Relaxed structures from a DFT study of the aqueous cleavage of the Si-O bond of Si(OH)2F-OSi(OH)3 (a cluster model of SiO2) by HCl; 3 further explicit waters, its parts already together

They can include metastable forms and fragments. Learned potentials proposed many of the starting structures.

The reactants' complex (1 Cl, 1 F, 12 H, 9 O and 2 Si atoms, singlet), relaxed in B3LYP-D4 in a continuum of water:
25
pbc="F F F"
O -2.749 2.18 -0.113
Si -1.31 1.581 0.347
O -0.237 1.459 -0.899
O -0.645 2.524 1.488
O -1.621 0.077 0.902
Si -1.041 -1.417 1.13
O -0.398 -2.008 -0.243
O 0.003 -1.528 2.356
F -2.286 -2.34 1.544
Cl 1.777 0.987 2.737
O -0.886 -0.627 -2.509
O 2.289 -1.637 -0.755
O 2.238 0.814 -0.233
H -2.806 3.083 -0.459
H -0.458 0.794 -1.604
H 0.14 2.166 1.968
H -0.665 -1.608 -1.112
H 0.623 -0.773 2.523
H 2.882 -2.13 -0.165
H -1.775 -0.62 -2.901
H -0.283 -0.845 -3.239
H 1.375 -1.925 -0.523
H 2.302 -0.218 -0.452
H 2.198 0.891 0.773
H 1.333 1.122 -0.561

The products' complex (1 Cl, 1 F, 12 H, 9 O and 2 Si atoms, singlet), relaxed in B3LYP-D4 in a continuum of water:
25
pbc="F F F"
O 1.432 1.368 -1.799
Si 1.947 0.467 -0.558
O 1.747 -1.152 -0.799
O 3.522 0.876 -0.402
O 1.079 0.796 0.792
Si -2.472 1.057 0.484
O -1.246 2.077 0.699
O -2.199 -0.161 -0.532
F -3.674 1.923 -0.122
Cl -3.157 0.343 2.294
O -0.677 -2.11 0.19
O -0.899 0.656 -2.886
O 0.391 -1.086 2.577
H 0.566 1.12 -2.231
H 2.228 -1.585 -1.521
H 4.022 0.526 0.352
H -0.33 1.684 0.744
H -1.618 -0.955 -0.245
H 0.904 0.095 1.476
H -0.438 -1.906 1.12
H 0.159 -1.92 -0.29
H -0.807 -0.075 -3.515
H -1.422 0.291 -2.139
H 1.098 -1.589 3.011
H -0.158 -0.74 3.299

An intermediate (1 Cl, 1 F, 12 H, 9 O and 2 Si atoms, singlet), relaxed in B3LYP-D4 in a continuum of water:
25
pbc="F F F"
O 1.446 -0.086 -2.034
Si -0.007 -0.526 -1.479
O -1.191 -0.078 -2.506
O -0.074 -2.126 -1.255
O -0.262 0.195 0.03
Si -0.361 1.969 0.508
O -0.48 2.323 -1.095
O 1.071 1.785 1.319
F -1.71 1.634 1.342
Cl -0.521 4.161 1.107
O 3.135 0.472 -0.041
O -0.561 -1.348 1.952
O -1.895 -3.212 0.454
H 2.157 0.102 -1.358
H -1.326 0.884 -2.564
H -0.795 -2.543 -0.722
H -0.543 3.26 -1.331
H 1.375 2.568 1.802
H -0.355 -0.47 0.863
H -1.068 -2.109 1.574
H 2.508 0.979 0.522
H 0.281 -1.718 2.261
H -2.843 -3.049 0.315
H 3.837 1.1 -0.27
H -1.817 -4.167 0.608

An intermediate (1 Cl, 1 F, 12 H, 9 O and 2 Si atoms, singlet), relaxed in B3LYP-D4 in a continuum of water:
25
pbc="F F F"
O 0.804 0.17 -2.236
Si 0.984 -0.915 -1.016
O 2.226 -0.335 -0.09
O 1.4 -2.343 -1.705
O -0.416 -0.948 -0.249
Si -1.278 -1.597 1.092
O -2.403 -2.368 0.13
O -1.515 -0.028 1.681
F -2.066 -2.216 2.467
Cl 0.486 -2.716 1.73
O 1.839 2.188 0.959
O -0.715 2.196 0.725
O -1.014 2.185 -1.822
H 1.563 0.393 -2.796
H 2.592 -0.915 0.596
H 1.464 -3.13 -1.144
H -2.237 -2.236 -0.815
H -2.007 0.03 2.514
H 2.137 2.216 1.882
H 2.08 1.289 0.63
H 0.304 2.222 0.855
H -1.896 1.898 -2.107
H -1.044 1.296 1.095
H -0.886 2.203 -0.288
H -0.401 1.459 -2.087
